Relaxed structures: I4/mmm MoSi2(101) on I41/amd YPO4(100)

6 cells of MoSi2(101) on 2 of YPO4(100), with [1-5-1] along [01-1]; the film is strained by +1.3% and +0.7% in the plane and −0.3% along its normal. The learned potential PET-MAD placed the film on the substrate, for up to three pairs of terminations. DFT then relaxed up to 6 Å on each side of the interface, with the rest of the substrate held and the rest of the film rigid, and the same atoms of each slab alone.

The interface (24 Mo, 96 O, 24 P, 48 Si and 24 Y atoms), relaxed in r2SCAN+rVV10:
216
Lattice="6.0219 6.8611 0 -6.0219 6.8611 0 0 0 44.8" pbc="T T F"
O -0.992 3.429 6.599
O -0.516 6.861 6.599
O 5.505 6.861 6.599
O -0.992 10.29 6.599
O 1.023 2.244 7.71
P 0.017 3.43 7.72
O 1.021 4.618 7.706
O -2.529 5.674 7.707
O 3.493 5.674 7.707
P -1.525 6.861 7.721
P 4.497 6.861 7.721
O -2.53 8.047 7.71
O 3.492 8.047 7.71
O 1.023 9.105 7.71
P 0.017 10.291 7.72
O 1.021 11.479 7.706
Y -2.919 3.431 7.843
Y -4.612 6.861 7.841
Y 1.41 6.861 7.841
Y -2.919 10.292 7.843
O -0.873 3.432 9.009
O -0.633 6.86 9.009
O 5.389 6.86 9.009
O -0.873 10.293 9.009
O 2.481 3.433 10.026
O -3.989 6.859 10.026
O 2.033 6.859 10.026
O 2.481 10.294 10.026
O 0.559 2.226 11.229
Y -1.488 3.431 11.222
P 1.514 3.431 11.228
O 0.558 4.636 11.231
O -2.064 5.656 11.23
O 3.958 5.656 11.23
P -3.02 6.861 11.227
Y -0.018 6.862 11.223
P 3.001 6.861 11.227
Y 6.004 6.862 11.223
O -2.066 8.067 11.228
O 3.956 8.067 11.228
O 0.559 9.087 11.229
Y -1.488 10.293 11.222
P 1.514 10.292 11.228
O 0.558 11.497 11.231
O 2.462 3.431 12.437
O -3.968 6.861 12.437
O 2.054 6.861 12.437
O 2.462 10.292 12.437
O -0.957 3.43 13.461
O -0.549 6.861 13.461
O 5.473 6.861 13.461
O -0.957 10.292 13.461
O 0.956 2.227 14.664
Y -3.011 3.431 14.664
P 0 3.431 14.664
Y 3.011 3.431 14.664
O 0.956 4.634 14.664
O -2.462 5.658 14.664
O 3.56 5.658 14.664
Y -4.516 6.861 14.664
P -1.506 6.861 14.664
Y 1.505 6.861 14.664
P 4.516 6.861 14.664
O -2.462 8.065 14.664
O 3.56 8.065 14.664
O 0.956 9.088 14.664
P 0 10.292 14.664
O 0.956 11.495 14.664
O -0.957 3.43 15.868
O -0.549 6.861 15.868
O 5.473 6.861 15.868
O -0.957 10.292 15.868
O 2.462 3.431 16.891
O -3.968 6.861 16.891
O 2.054 6.861 16.891
O 2.462 10.292 16.891
Y 0 0 18.095
O 0.549 2.227 18.095
Y -1.506 3.43 18.095
P 1.506 3.431 18.095
O 0.549 4.634 18.095
O -2.054 5.658 18.095
O 3.967 5.658 18.095
P -3.011 6.861 18.095
Y 0 6.861 18.095
P 3.011 6.861 18.095
O -2.054 8.065 18.095
O 3.967 8.065 18.095
O 0.549 9.088 18.095
Y -1.506 10.292 18.095
P 1.505 10.292 18.095
O 0.549 11.495 18.095
O 2.462 3.431 19.298
O -3.968 6.861 19.298
O 2.054 6.861 19.298
O 2.462 10.292 19.298
O -0.957 3.43 20.322
O -0.549 6.861 20.322
O 5.473 6.861 20.322
O -0.957 10.292 20.322
O 0.947 2.229 21.547
P -0.015 3.436 21.546
O 0.961 4.632 21.529
O -2.469 5.655 21.528
O 3.56 5.65 21.529
Y -4.527 6.862 21.531
P -1.504 6.854 21.531
Y 1.505 6.851 21.506
P 4.525 6.854 21.542
O -2.462 8.06 21.536
O 3.56 8.058 21.546
O 0.971 9.082 21.539
Y -3.009 10.286 21.501
P 0.003 10.281 21.53
Y -2.998 3.427 21.554
O 0.966 11.483 21.55
O -0.98 3.465 22.747
O -0.527 6.842 22.722
O 5.48 6.843 22.745
O -0.964 10.261 22.724
O 2.477 3.412 23.727
O 2.03 6.809 23.749
O -3.979 6.856 23.749
O 2.526 10.274 23.887
O 0.432 2.176 24.725
P 1.438 3.317 24.84
O -1.956 8.038 24.817
O 0.487 11.491 24.841
O 0.567 4.567 24.948
O -2.029 5.644 24.87
O 3.997 5.622 24.899
P 3.051 6.817 24.888
P -2.963 6.873 24.904
O 3.941 8.053 24.906
Y -1.53 10.237 24.944
Y 0.017 6.827 24.964
O 0.59 9.076 25.013
P 1.465 10.329 24.988
Y -1.513 3.441 25.124
Y -5.98 6.836 25.056
O 2.354 3.059 26.081
O 2.095 6.749 26.127
O -3.849 6.961 26.145
O 2.305 10.543 26.316
Si -1.068 1.329 27.768
Si 1.86 2.633 27.817
Si -1.053 5.885 27.779
Si -1.092 10.484 27.832
Si 1.896 7.119 27.867
Si 1.799 11.602 27.888
Mo -0.271 3.576 28.647
Mo -3.279 6.982 28.559
Mo -0.262 8.13 28.637
Mo -0.277 12.717 28.649
Mo 2.797 4.741 28.733
Mo 2.778 9.291 28.675
Si -2.375 9.243 29.547
Si 0.614 1.234 29.572
Si -2.376 4.689 29.552
Si 0.619 5.809 29.59
Si 3.667 6.991 29.591
Si 0.606 10.361 29.612
Si -1.514 2.407 30.538
Si 1.481 3.546 30.54
Si -4.528 5.842 30.513
Si -1.537 6.975 30.501
Si 1.477 8.111 30.541
Si -1.519 11.548 30.559
Mo -0.661 4.674 31.543
Mo 2.349 5.823 31.549
Mo 5.375 6.961 31.544
Mo -3.667 8.096 31.508
Mo -0.659 9.243 31.549
Mo 2.358 10.388 31.531
Si 0.213 2.37 32.522
Si -2.801 5.797 32.517
Si 0.205 6.942 32.519
Si 3.222 8.085 32.524
Si -2.803 10.37 32.526
Si 0.217 11.515 32.523
Si -1.951 3.531 33.49
Si 1.06 4.674 33.49
Si 4.071 5.818 33.49
Si -4.962 6.961 33.49
Si -1.951 8.105 33.49
Si 1.06 9.248 33.49
Mo 1.926 2.373 34.457
Mo -1.085 5.804 34.457
Mo 1.926 6.947 34.457
Mo 4.937 8.091 34.457
Mo -1.085 10.378 34.457
Mo 1.926 11.521 34.457
Si -0.218 3.496 35.477
Si 2.793 4.64 35.477
Si -3.229 6.927 35.477
Si -0.218 8.07 35.477
Si 2.793 9.214 35.477
Si -0.218 12.645 35.477
Si 0.637 1.227 36.443
Si -2.374 4.658 36.443
Si 0.637 5.801 36.443
Si 3.648 6.945 36.443
Si -2.374 9.232 36.443
Si 0.637 10.375 36.443
Mo -1.497 2.321 37.345
Mo 1.514 3.464 37.345
Mo -4.508 5.751 37.345
Mo -1.497 6.895 37.345
Mo 1.514 8.038 37.345
Mo -1.497 11.469 37.345
Si -0.626 4.575 38.208
Si 2.385 5.719 38.208
Si 5.396 6.863 38.208
Si -3.637 8.006 38.208
Si -0.626 9.15 38.208
Si 2.385 10.293 38.208

The strained slab of I4/mmm MoSi2(101) alone (24 Mo and 48 Si atoms), relaxed in r2SCAN+rVV10:
72
Lattice="6.0219 6.8611 0 -6.0219 6.8611 0 0 0 24" pbc="T T F"
Si -1.087 1.327 6.771
Si 1.924 2.47 6.771
Si -4.097 4.758 6.771
Si -1.087 5.901 6.771
Si 1.924 7.045 6.771
Si -1.087 10.475 6.771
Mo -0.21 3.564 7.649
Mo 2.801 4.707 7.649
Mo -3.221 6.994 7.649
Mo -0.21 8.138 7.649
Mo 2.801 9.281 7.649
Mo -0.21 12.712 7.649
Si 0.669 1.228 8.552
Si -2.342 4.659 8.552
Si 0.669 5.802 8.552
Si 3.68 6.946 8.552
Si -2.342 9.233 8.552
Si 0.669 10.376 8.552
Si -1.494 2.387 9.516
Si 1.517 3.531 9.517
Si -4.505 5.818 9.517
Si -1.494 6.962 9.517
Si 1.517 8.105 9.517
Si -1.494 11.536 9.516
Mo -0.628 4.668 10.538
Mo 2.383 5.811 10.538
Mo 5.394 6.955 10.538
Mo -3.639 8.098 10.538
Mo -0.628 9.242 10.538
Mo 2.383 10.386 10.538
Si 0.241 2.369 11.504
Si -2.77 5.8 11.504
Si 0.241 6.943 11.504
Si 3.252 8.087 11.504
Si -2.77 10.374 11.504
Si 0.241 11.517 11.504
Si -1.92 3.527 12.482
Si 1.091 4.671 12.482
Si 4.102 5.814 12.482
Si -4.931 6.958 12.482
Si -1.92 8.101 12.482
Si 1.091 9.245 12.482
Mo -1.053 1.226 13.449
Mo 1.958 2.37 13.449
Mo -4.064 4.657 13.449
Mo -1.053 5.8 13.449
Mo 1.958 6.944 13.449
Mo -1.053 10.374 13.449
Si -0.187 3.493 14.469
Si 2.824 4.637 14.469
Si -3.198 6.924 14.469
Si -0.187 8.067 14.469
Si 2.824 9.211 14.469
Si -0.187 12.641 14.469
Si 0.668 1.224 15.435
Si -2.343 4.654 15.435
Si 0.668 5.798 15.435
Si 3.679 6.941 15.435
Si -2.343 9.229 15.435
Si 0.668 10.372 15.435
Mo -1.466 2.317 16.337
Mo 1.545 3.461 16.337
Mo -4.477 5.748 16.337
Mo -1.466 6.891 16.337
Mo 1.545 8.035 16.337
Mo -1.466 11.465 16.337
Si -0.595 4.572 17.2
Si 2.416 5.716 17.2
Si 5.427 6.859 17.2
Si -3.606 8.003 17.2
Si -0.595 9.146 17.2
Si 2.416 10.29 17.2
